Relaxed structures from a DFT study of these cases:
- a Si dangling bond (backed by two Si and one O) with added Cl near the interface of Al2O3 on Si(001)
- a Si dangling bond (backed by two Si and one O) near the interface of Al2O3 on Si(001)

They can include metastable forms and reference structures, such as a clean host or a free molecule. Learned potentials proposed many of the starting structures, and made any amorphous part.

A periodic cell (Al54ClH3O93Si104), relaxed in r2SCAN:
255
Lattice="10.8885 0 0 0 10.8885 0 0.0498 0.3116 31.9149" pbc="T T T"
O 1.436 4.195 0.107
O 4.004 7.09 0.116
Si 8.333 2.581 0.543
Si 0.217 5.28 0.548
Si 5.086 5.925 0.521
Si 5.997 10.404 0.48
Si 7.722 8.739 0.646
Si 10.656 0.448 0.665
Si 3.018 8.251 0.732
Si 2.495 3.165 0.834
Si 6.841 1.323 1.833
Si 1.364 6.951 1.82
Si 9.529 4.158 1.884
Si 6.777 6.964 1.853
Si 9.477 9.69 1.877
Si 1.355 1.513 2.02
Si 4.103 4.344 1.995
Si 4.299 9.677 2.001
Si 2.822 0.138 3.249
Si 5.5 2.824 3.158
Si 8.178 5.583 3.175
Si 0.014 8.309 3.178
Si 8.186 0.131 3.343
Si 2.688 5.655 3.323
Si 10.845 2.859 3.355
Si 5.52 8.267 3.382
Si 4.133 1.533 4.606
Si 6.834 4.205 4.555
Si 9.535 6.954 4.568
Si 1.397 9.66 4.564
Si 9.529 1.488 4.703
Si 1.361 4.243 4.655
Si 4.088 6.954 4.684
Si 6.864 9.639 4.711
Si 0.051 0.118 5.973
Si 5.47 0.153 5.995
Si 2.75 2.87 5.976
Si 8.165 2.882 5.998
Si 5.473 5.553 5.958
Si 10.888 5.612 5.982
Si 2.728 8.327 5.995
Si 8.226 8.28 6.021
Si 1.394 1.492 7.34
Si 4.113 4.221 7.334
Si 9.541 4.239 7.348
Si 6.829 6.916 7.343
Si 6.825 1.512 7.368
Si 1.378 6.959 7.353
Si 4.095 9.678 7.351
Si 9.59 9.661 7.351
Si 2.739 0.135 8.717
Si 8.218 0.139 8.698
Si 0.017 2.856 8.693
Si 5.457 2.878 8.71
Si 2.76 5.585 8.69
Si 8.191 5.583 8.722
Si 0.039 8.319 8.723
Si 5.467 8.299 8.693
Si 4.103 1.504 10.047
Si 1.387 4.223 10.038
Si 6.851 9.659 10.046
Si 9.556 1.498 10.094
Si 6.833 4.221 10.076
Si 4.12 6.933 10.074
Si 9.551 6.974 10.06
Si 1.381 9.669 10.102
Si 5.507 0.17 11.372
Si 2.729 2.841 11.394
Si 8.163 2.848 11.448
Si 0.029 5.606 11.378
Si 5.521 5.604 11.449
Si 2.748 8.286 11.429
Si 8.196 8.313 11.446
Si 10.904 0.132 11.483
Si 4.148 4.168 12.7
Si 9.526 4.282 12.717
Si 4.169 9.678 12.681
Si 1.39 1.512 12.817
Si 6.818 1.473 12.845
Si 1.367 6.925 12.791
Si 6.89 6.958 12.863
Si 9.507 9.673 12.86
Si 2.809 5.511 14.015
Si 10.831 2.934 14.066
Si 5.516 8.415 14.111
Si 2.841 10.982 14.069
Si 5.436 2.853 14.173
Si 8.259 5.563 14.237
Si 10.864 8.268 14.177
Si 8.138 11.026 14.287
Si 4.136 6.965 15.265
Si 1.431 4.183 15.373
Si 1.421 9.668 15.38
Si 9.487 1.651 15.53
Si 6.812 4.186 15.544
Si 4.089 1.462 15.566
Si 9.585 6.932 15.695
Si 6.753 9.673 15.729
Si 0.446 0.599 16.428
Si 2.151 2.276 16.578
Si 2.661 8.132 16.623
Si 5.672 5.896 16.651
Si 0.509 5.798 16.767
Si 7.945 2.724 17.049
Si 7.961 8.089 17.037
Si 5.582 0.424 17.105
O 1.563 7.011 17.174
O 6.84 6.89 17.3
O 6.957 1.378 17.517
H 4.87 5.356 17.767
O 3.597 8.717 17.791
H 0.131 0.313 17.856
O 2.203 2.35 18.241
O 0.424 5.027 18.21
O 8.513 8.746 18.401
O 8.284 3.35 18.474
O 5.184 0.371 18.741
Al 1.618 0.849 19.289
Al 1.072 3.625 19.25
O 1.516 10.024 19.268
Al 7.024 0.885 19.414
Al 3.747 8.269 19.451
O 8.786 0.613 19.603
O 2.516 4.674 19.576
O 5.451 7.628 19.579
O 0.348 2.051 19.682
Al 1.178 6.048 19.748
O 5.436 4.703 19.819
O 7.937 5.622 19.853
Al 8.655 9.638 19.934
Al 6.274 6.166 20.013
O 2.266 7.473 20
Al 7.636 3.784 20.147
O 10.707 7.207 20.087
O 6.588 2.299 20.315
Al 0.874 8.781 20.349
O 6.914 10.164 20.319
Al 4.437 0.199 20.428
O 2.892 1.041 20.518
Al 9.837 1.604 20.63
Al 3.918 4.43 20.563
O 0.304 4.677 20.582
Al 9.137 6.637 20.699
O 4.294 9.39 20.71
O 10.189 9.636 20.795
Al 6.04 8.702 20.976
O 8.1 8.114 21.085
O 9.081 3.138 21.16
O 4.144 3.033 21.61
O 6.117 6.639 21.765
O 5.238 0.732 21.925
O 10.627 0.937 22.044
O 6.941 4.066 22.045
O 3.423 5.495 21.997
Al 2.826 1.909 22.062
Al 5.859 2.505 22.06
Al 10.454 4.441 22.147
O 1.397 9.216 22.102
O 9.1 5.694 22.227
O 1.544 3.12 22.387
Al 10.662 10.04 22.51
Al 4.666 6.474 22.738
O 6.242 9.14 22.739
O 7.377 1.677 22.905
Al 8.225 8.452 22.888
Al 6.689 10.934 22.904
Al 8.34 3.123 22.968
Al 2.19 4.652 22.98
O 0.737 5.613 23.052
Al 7.239 5.582 23.091
O 10.016 8.309 23.168
O 8.379 10.227 23.243
O 2.192 0.895 23.336
O 3.998 7.971 23.252
O 10.085 3.173 23.446
Al 2.445 8.778 23.404
Al 0.447 1.81 23.517
O 5.291 2.744 23.942
Al 10.923 7 23.941
O 5.504 5.578 23.969
O 7.677 7.152 23.953
O 10.784 10.817 24.242
O 7.963 4.353 24.301
Al 5 9.183 24.269
O 2.996 4.159 24.449
O 5.755 10.832 24.493
O 1.481 7.851 24.57
Al 4.768 4.218 24.698
O 3.222 9.764 24.718
Al 9.165 10.491 24.831
Al 2.171 0.445 25.094
Al 5.1 1.433 25.068
O 1.063 2.058 25.307
O 10.274 6.158 25.347
Al 8.885 5.067 25.582
Al 7.423 7.689 25.643
O 5.729 8.289 25.629
O 3.474 1.585 25.681
O 8.586 9.05 25.688
Al 2.356 3.14 25.868
O 8.579 0.622 26.163
Al 2.019 8.45 26.195
O 7.747 6.107 26.442
O 5.912 2.038 26.524
O 4.525 4.356 26.472
O 1.477 10.231 26.459
O 1.866 4.877 26.631
O 3.486 7.439 26.732
O 9.886 4.229 26.797
Al 0.287 5.756 26.909
Al 3.436 5.712 27.057
Al 7.375 1.376 27.154
O 0.81 7.526 27.168
Al 8.264 9.763 27.349
Al 5.204 8.114 27.396
Al 4.764 2.857 27.663
O 7.265 8.303 27.653
O 2.815 2.886 27.756
Al 0.464 10.894 27.769
O 9.973 9.749 27.942
Al 9.67 2.99 27.981
O 7.961 2.662 28.154
O 5.667 6.549 28.245
Al 7.625 6.609 28.166
O 7.083 10.889 28.193
O 10.6 1.53 28.335
O 4.697 9.414 28.368
Al 10.664 8.156 28.472
O 9.431 6.936 28.559
O 4.501 1.333 28.722
O 0.491 5.266 28.677
Al 1.902 4.235 28.757
O 3.329 5.31 28.833
O 5.623 3.792 28.937
O 1.848 11.024 28.972
Al 2.79 1.619 29.086
Al 5.486 10.74 29.089
O 7.959 5.251 29.294
Al 5.012 5.405 29.403
Al 7.305 3.65 29.517
Al 9.808 5.434 29.617
O 9.856 3.535 29.674
O 1.576 2.793 29.833
O 0.611 8.632 29.853
Al 10.837 2.113 30.155
Al 1.43 9.991 30.378
O 5.74 10.862 30.817
O 0.399 0.471 31.031
O 5.522 5.577 31.026
O 7.506 3.176 31.152
O 10.309 6.008 31.176
H 8.196 8.661 31.181
Cl 3.848 2.374 31.433
O 2.602 9.634 31.542
O 9.752 1.995 31.88

A periodic cell (Al54ClH3O93Si104), relaxed in r2SCAN:
255
Lattice="10.8885 0 0 0 10.8885 0 0.0498 0.3116 31.9149" pbc="T T T"
O 4.064 7.133 0.074
Si 8.369 2.578 0.508
Si 0.267 5.357 0.481
Si 5.128 5.961 0.513
Si 6.035 10.435 0.463
Si 10.684 0.436 0.639
Si 7.762 8.776 0.618
Si 2.57 3.259 0.7
Si 3.076 8.303 0.67
Si 6.866 1.36 1.818
Si 9.614 4.155 1.821
Si 1.425 7.002 1.776
Si 6.827 6.998 1.826
Si 1.391 1.599 1.912
Si 9.503 9.71 1.876
Si 4.101 4.418 1.987
Si 4.333 9.717 1.972
Si 5.511 2.866 3.123
Si 8.247 5.605 3.115
Si 2.853 0.211 3.179
Si 0.048 8.331 3.151
Si 8.211 0.163 3.328
Si 0.01 2.881 3.322
Si 2.704 5.708 3.32
Si 5.554 8.299 3.352
Si 6.876 4.241 4.504
Si 9.575 6.974 4.541
Si 1.435 9.713 4.51
Si 4.159 1.57 4.577
Si 1.387 4.276 4.638
Si 9.567 1.519 4.672
Si 4.123 7 4.666
Si 6.89 9.669 4.69
Si 0.084 0.147 5.942
Si 5.513 5.586 5.922
Si 5.495 0.185 5.969
Si 2.78 2.903 5.954
Si 8.197 2.916 5.961
Si 0.027 5.638 5.966
Si 8.258 8.305 5.991
Si 2.759 8.38 5.962
Si 1.423 1.522 7.316
Si 6.856 1.544 7.337
Si 4.151 4.253 7.305
Si 9.564 4.267 7.328
Si 6.86 6.945 7.319
Si 1.411 6.998 7.321
Si 4.124 9.715 7.333
Si 9.621 9.687 7.322
Si 2.764 0.167 8.7
Si 8.246 0.166 8.671
Si 0.042 2.882 8.672
Si 5.488 2.906 8.686
Si 2.793 5.62 8.66
Si 8.216 5.611 8.703
Si 0.067 8.347 8.699
Si 5.495 8.328 8.67
Si 4.132 1.533 10.028
Si 1.418 4.253 10.012
Si 9.579 7 10.04
Si 6.88 9.687 10.026
Si 9.581 1.524 10.073
Si 6.858 4.247 10.058
Si 4.148 6.962 10.055
Si 1.406 9.696 10.083
Si 5.532 0.194 11.355
Si 2.756 2.87 11.377
Si 8.185 2.871 11.431
Si 0.056 5.63 11.357
Si 5.545 5.628 11.433
Si 2.773 8.313 11.411
Si 8.222 8.336 11.429
Si 0.038 0.157 11.464
Si 4.177 4.191 12.691
Si 9.55 4.304 12.698
Si 4.194 9.704 12.669
Si 1.414 1.536 12.799
Si 6.838 1.497 12.834
Si 1.393 6.947 12.772
Si 6.913 6.98 12.848
Si 9.531 9.697 12.845
Si 10.848 2.951 14.049
Si 2.832 5.531 14
Si 5.537 8.435 14.099
Si 2.866 11.011 14.059
Si 5.46 2.873 14.175
Si 8.28 5.579 14.223
Si 10.89 8.29 14.158
Si 8.154 0.155 14.272
Si 4.162 6.979 15.256
Si 1.45 4.2 15.352
Si 1.45 9.687 15.365
Si 9.503 1.664 15.515
Si 6.846 4.198 15.55
Si 4.103 1.488 15.573
Si 9.605 6.956 15.67
Si 6.766 9.696 15.721
Si 0.463 0.612 16.41
Si 2.153 2.298 16.58
Si 5.696 5.908 16.648
Si 2.687 8.148 16.614
Si 0.526 5.818 16.738
Si 7.98 8.107 17.018
Si 5.59 0.443 17.117
Si 7.972 2.72 17.064
O 1.578 7.031 17.138
O 6.859 6.913 17.277
O 6.968 1.387 17.523
H 0.137 0.323 17.835
H 4.903 5.363 17.767
O 3.614 8.713 17.797
O 2.167 2.37 18.241
O 0.439 5.044 18.172
O 8.535 8.759 18.376
O 8.344 3.326 18.489
O 5.186 0.383 18.753
Al 1.604 0.859 19.286
Al 0.993 3.641 19.268
O 1.499 10.035 19.263
Al 7.022 0.867 19.438
Al 3.751 8.246 19.456
O 8.781 0.588 19.61
O 5.448 7.591 19.612
O 0.328 2.042 19.705
O 2.433 4.664 19.656
O 5.35 4.712 19.827
Al 1.143 6.06 19.75
O 7.925 5.569 19.879
Al 8.655 9.595 19.937
O 2.254 7.473 19.989
Al 6.261 6.118 20.066
O 10.694 7.233 20.079
Al 7.703 3.741 20.179
O 6.603 2.3 20.32
Al 0.867 8.789 20.349
O 6.921 10.127 20.311
Al 4.409 0.21 20.448
O 2.862 1.05 20.533
O 0.129 4.736 20.513
Al 3.865 4.422 20.607
Al 9.833 1.547 20.659
Al 9.172 6.547 20.725
O 4.286 9.393 20.696
O 10.182 9.633 20.802
Al 6.027 8.694 20.971
O 8.117 8.06 21.081
O 9.106 3.085 21.208
O 4.116 3.014 21.645
O 6.137 6.595 21.805
O 5.269 0.716 21.913
Al 2.7 1.982 22.041
O 3.429 5.503 22.032
O 10.598 0.896 22.084
Al 5.853 2.498 22.083
O 6.955 4.038 22.064
O 1.382 9.204 22.117
O 1.479 3.268 22.227
Al 10.535 4.353 22.166
O 9.115 5.632 22.274
Al 10.625 9.994 22.526
O 6.224 9.118 22.731
Al 4.689 6.447 22.777
O 7.396 1.65 22.919
Al 8.217 8.398 22.879
Al 6.696 10.914 22.892
Al 8.352 3.104 23.001
Al 2.201 4.672 23.012
Al 7.248 5.545 23.118
O 0.743 5.62 23.059
O 10.007 8.278 23.185
O 8.37 10.178 23.22
O 2.078 1.003 23.347
O 3.996 7.934 23.266
Al 2.444 8.739 23.401
O 10.099 3.115 23.512
Al 0.325 1.672 23.649
O 5.335 2.745 23.965
O 5.505 5.54 24.008
Al 10.912 6.974 23.966
O 7.657 7.129 23.977
O 7.972 4.325 24.341
Al 4.992 9.182 24.251
O 10.709 10.792 24.275
O 2.985 4.04 24.431
O 5.803 10.811 24.503
O 1.482 7.837 24.593
O 3.248 9.824 24.587
Al 4.743 4.192 24.742
Al 9.084 10.465 24.833
Al 2.219 0.421 25.08
Al 5.128 1.416 25.062
O 1.02 1.959 25.422
O 10.255 6.15 25.372
O 3.495 1.54 25.623
Al 8.866 5.082 25.616
O 5.658 8.264 25.644
Al 7.359 7.673 25.659
O 8.52 9.038 25.699
Al 2.298 3.115 25.914
O 8.553 0.614 26.171
Al 1.957 8.358 26.251
O 1.495 10.156 26.421
O 5.894 2.035 26.547
O 4.492 4.383 26.516
O 1.805 4.895 26.493
O 7.708 6.101 26.471
O 3.416 7.367 26.83
O 9.871 4.279 26.879
Al 0.294 5.697 26.94
Al 7.358 1.373 27.17
Al 3.287 5.609 27.155
O 0.738 7.485 27.204
Al 5.126 8.073 27.416
Al 8.223 9.746 27.361
O 2.839 2.823 27.66
Al 4.707 2.845 27.656
O 7.215 8.296 27.664
Al 0.44 10.885 27.675
O 9.956 9.739 27.931
Al 9.688 2.988 28.004
O 7.979 2.646 28.173
Al 7.571 6.61 28.191
O 7.055 10.883 28.202
O 10.586 1.507 28.332
O 5.641 6.545 28.311
O 4.657 9.394 28.388
Al 10.618 8.148 28.501
O 9.355 6.966 28.626
O 4.467 1.319 28.76
O 0.514 5.342 28.792
Al 2.73 1.62 28.933
O 5.595 3.77 28.94
O 1.802 11.007 28.903
O 3.263 5.261 28.996
Al 5.45 10.731 29.087
O 7.935 5.218 29.293
Al 4.998 5.375 29.434
Al 7.266 3.625 29.499
Al 9.745 5.452 29.614
O 9.926 3.535 29.693
Al 1.775 4.503 29.656
O 1.608 2.714 29.908
O 0.612 8.588 29.871
Al 10.837 2.035 30.123
Al 1.442 9.971 30.315
O 5.758 10.873 30.81
O 0.393 0.414 31.01
O 5.545 5.548 31.049
O 7.527 3.161 31.129
O 10.268 6.049 31.172
H 8.242 8.703 31.156
Cl 4.006 2.524 31.445
O 2.651 9.66 31.465
O 1.65 4.666 31.634
O 9.757 1.956 31.846

A periodic cell (Al54ClH3O93Si104), relaxed in HSE06:
255
Lattice="10.8885 0 0 0 10.8885 0 0.0498 0.3116 31.9149" pbc="T T T"
O 1.426 4.184 0.14
O 3.99 7.089 0.14
Si 5.078 5.93 0.528
Si 5.991 10.404 0.496
Si 8.334 2.583 0.55
Si 0.211 5.272 0.561
Si 10.652 0.463 0.672
Si 7.715 8.747 0.676
Si 3.002 8.245 0.752
Si 2.488 3.163 0.863
Si 6.84 1.326 1.84
Si 1.355 6.944 1.839
Si 9.521 4.16 1.898
Si 6.766 6.968 1.869
Si 9.475 9.701 1.894
Si 1.347 1.515 2.046
Si 4.104 4.347 2.007
Si 4.289 9.675 2.01
Si 5.5 2.826 3.167
Si 8.171 5.587 3.186
Si 0.009 8.313 3.189
Si 2.819 0.139 3.263
Si 2.688 5.655 3.337
Si 8.184 0.139 3.354
Si 10.838 2.864 3.371
Si 5.513 8.272 3.393
Si 4.132 1.536 4.615
Si 6.832 4.207 4.565
Si 9.531 6.958 4.577
Si 1.396 9.661 4.575
Si 9.524 1.494 4.717
Si 1.359 4.245 4.667
Si 4.085 6.958 4.696
Si 6.861 9.644 4.717
Si 0.051 0.122 5.979
Si 5.471 0.158 6.001
Si 2.75 2.873 5.983
Si 8.163 2.889 6.008
Si 5.472 5.557 5.964
Si 10.887 5.618 5.988
Si 2.727 8.331 6.004
Si 8.224 8.286 6.026
Si 1.395 1.496 7.344
Si 4.114 4.225 7.338
Si 6.829 6.92 7.346
Si 6.825 1.516 7.375
Si 9.542 4.245 7.353
Si 1.378 6.963 7.36
Si 4.097 9.683 7.356
Si 9.59 9.665 7.355
Si 2.741 0.14 8.719
Si 8.221 0.145 8.7
Si 0.019 2.862 8.694
Si 5.458 2.884 8.713
Si 2.762 5.59 8.692
Si 8.193 5.59 8.724
Si 0.04 8.326 8.725
Si 5.47 8.305 8.694
Si 4.106 1.509 10.048
Si 1.392 4.227 10.037
Si 6.856 9.664 10.045
Si 9.56 1.505 10.094
Si 6.835 4.228 10.075
Si 4.124 6.939 10.073
Si 9.554 6.98 10.061
Si 1.385 9.675 10.103
Si 5.514 0.176 11.368
Si 2.732 2.847 11.394
Si 8.167 2.857 11.443
Si 0.037 5.613 11.373
Si 5.526 5.613 11.446
Si 2.753 8.293 11.426
Si 8.201 8.32 11.444
Si 0.021 0.141 11.481
Si 4.154 4.176 12.695
Si 9.534 4.29 12.708
Si 4.178 9.685 12.675
Si 1.396 1.518 12.818
Si 6.823 1.482 12.838
Si 1.375 6.931 12.784
Si 6.896 6.964 12.858
Si 9.514 9.68 12.854
Si 2.816 5.518 14.009
Si 10.835 2.942 14.058
Si 5.523 8.422 14.104
Si 2.854 10.992 14.062
Si 5.444 2.864 14.165
Si 8.272 5.571 14.226
Si 10.873 8.275 14.165
Si 8.145 0.147 14.273
Si 4.149 6.966 15.261
Si 1.434 4.191 15.361
Si 1.438 9.67 15.362
Si 9.494 1.656 15.517
Si 6.829 4.195 15.531
Si 4.099 1.475 15.556
Si 9.596 6.941 15.682
Si 6.765 9.685 15.713
Si 0.463 0.606 16.399
Si 2.154 2.284 16.561
Si 5.695 5.905 16.642
Si 2.671 8.133 16.612
Si 0.515 5.805 16.758
Si 7.955 2.728 17.038
Si 7.975 8.105 17.021
Si 5.599 0.437 17.088
O 1.565 7.019 17.145
O 6.853 6.913 17.274
O 6.972 1.383 17.501
H 0.153 0.318 17.827
H 4.919 5.355 17.768
O 3.592 8.707 17.793
O 2.182 2.356 18.222
O 0.439 5.041 18.205
O 8.523 8.76 18.384
O 8.288 3.349 18.464
O 5.2 0.382 18.721
Al 1.068 3.627 19.247
Al 1.616 0.854 19.283
O 1.495 10.034 19.278
Al 7.032 0.89 19.404
Al 3.737 8.265 19.451
O 8.789 0.61 19.602
O 2.504 4.67 19.598
O 5.436 7.611 19.608
O 0.35 2.052 19.682
O 5.411 4.706 19.825
Al 1.166 6.045 19.753
O 7.925 5.612 19.858
Al 8.653 9.634 19.925
Al 6.263 6.152 20.045
O 2.251 7.475 19.995
Al 7.646 3.776 20.141
O 10.697 7.203 20.092
O 6.59 2.3 20.305
Al 0.862 8.781 20.35
O 6.915 10.165 20.3
Al 4.449 0.213 20.404
O 2.903 1.052 20.498
Al 9.84 1.598 20.629
Al 3.907 4.428 20.581
O 0.286 4.673 20.574
Al 9.127 6.63 20.7
O 4.294 9.407 20.683
O 10.176 9.626 20.801
Al 6.032 8.72 20.96
O 8.087 8.107 21.076
O 9.078 3.128 21.155
O 4.142 3.029 21.62
O 6.123 6.612 21.789
O 5.243 0.732 21.907
O 10.626 0.927 22.04
O 6.943 4.056 22.045
O 3.421 5.49 22.016
Al 2.825 1.9 22.055
Al 5.862 2.501 22.054
Al 10.45 4.438 22.144
O 1.385 9.204 22.106
O 9.097 5.689 22.225
O 1.548 3.112 22.388
Al 10.654 10.032 22.511
O 6.231 9.139 22.724
Al 4.668 6.467 22.752
O 7.373 1.672 22.901
Al 8.217 8.444 22.88
Al 6.681 10.931 22.897
Al 8.338 3.12 22.959
Al 2.185 4.641 22.988
O 0.733 5.604 23.049
Al 7.235 5.575 23.092
O 3.994 7.969 23.246
O 10.007 8.302 23.172
O 8.365 10.217 23.241
O 2.186 0.882 23.324
O 10.085 3.164 23.432
Al 2.437 8.768 23.402
Al 0.448 1.802 23.507
O 5.293 2.738 23.947
Al 10.918 6.993 23.937
O 5.501 5.569 23.982
O 7.669 7.149 23.951
O 10.768 10.816 24.238
O 7.972 4.351 24.296
Al 4.992 9.178 24.264
O 2.991 4.157 24.46
O 5.739 10.827 24.478
O 1.478 7.84 24.566
Al 4.763 4.206 24.701
O 3.211 9.751 24.715
Al 9.153 10.478 24.826
Al 2.164 0.437 25.085
Al 5.099 1.427 25.068
O 1.069 2.049 25.296
O 10.284 6.145 25.345
Al 8.889 5.066 25.578
Al 7.417 7.686 25.64
O 5.724 8.291 25.627
O 3.472 1.571 25.666
O 8.582 9.039 25.681
Al 2.367 3.121 25.864
O 8.553 0.595 26.166
Al 2.019 8.443 26.19
O 7.755 6.108 26.436
O 5.904 2.021 26.532
O 4.528 4.347 26.473
O 1.478 10.226 26.46
O 1.869 4.858 26.656
O 3.485 7.432 26.733
O 9.884 4.224 26.795
Al 0.286 5.75 26.91
Al 3.446 5.705 27.059
Al 7.368 1.364 27.167
O 0.81 7.519 27.163
Al 8.259 9.764 27.336
Al 5.21 8.112 27.398
O 7.265 8.297 27.641
O 2.831 2.871 27.745
Al 4.77 2.854 27.673
Al 0.466 10.884 27.775
O 9.969 9.747 27.923
Al 9.671 2.988 27.981
O 7.963 2.654 28.153
O 5.673 6.545 28.242
Al 7.632 6.606 28.159
O 7.085 10.881 28.207
O 10.602 1.526 28.331
O 4.712 9.408 28.377
Al 10.659 8.158 28.458
O 9.433 6.936 28.562
O 4.504 1.333 28.742
Al 1.906 4.235 28.719
O 0.489 5.263 28.673
O 3.339 5.299 28.828
O 5.635 3.79 28.942
O 1.846 11.03 28.98
Al 2.792 1.621 29.083
Al 5.49 10.733 29.106
O 7.968 5.248 29.285
Al 5.02 5.403 29.403
Al 7.319 3.648 29.52
Al 9.814 5.433 29.617
O 9.857 3.529 29.671
O 1.581 2.803 29.81
O 0.601 8.661 29.828
Al 10.85 2.115 30.145
Al 1.423 10 30.385
O 5.741 10.852 30.833
O 0.402 0.488 31.042
O 5.51 5.594 31.028
O 7.516 3.189 31.159
O 10.317 5.993 31.18
H 8.194 8.665 31.217
Cl 3.818 2.368 31.458
O 2.568 9.618 31.565
O 9.753 2.004 31.892
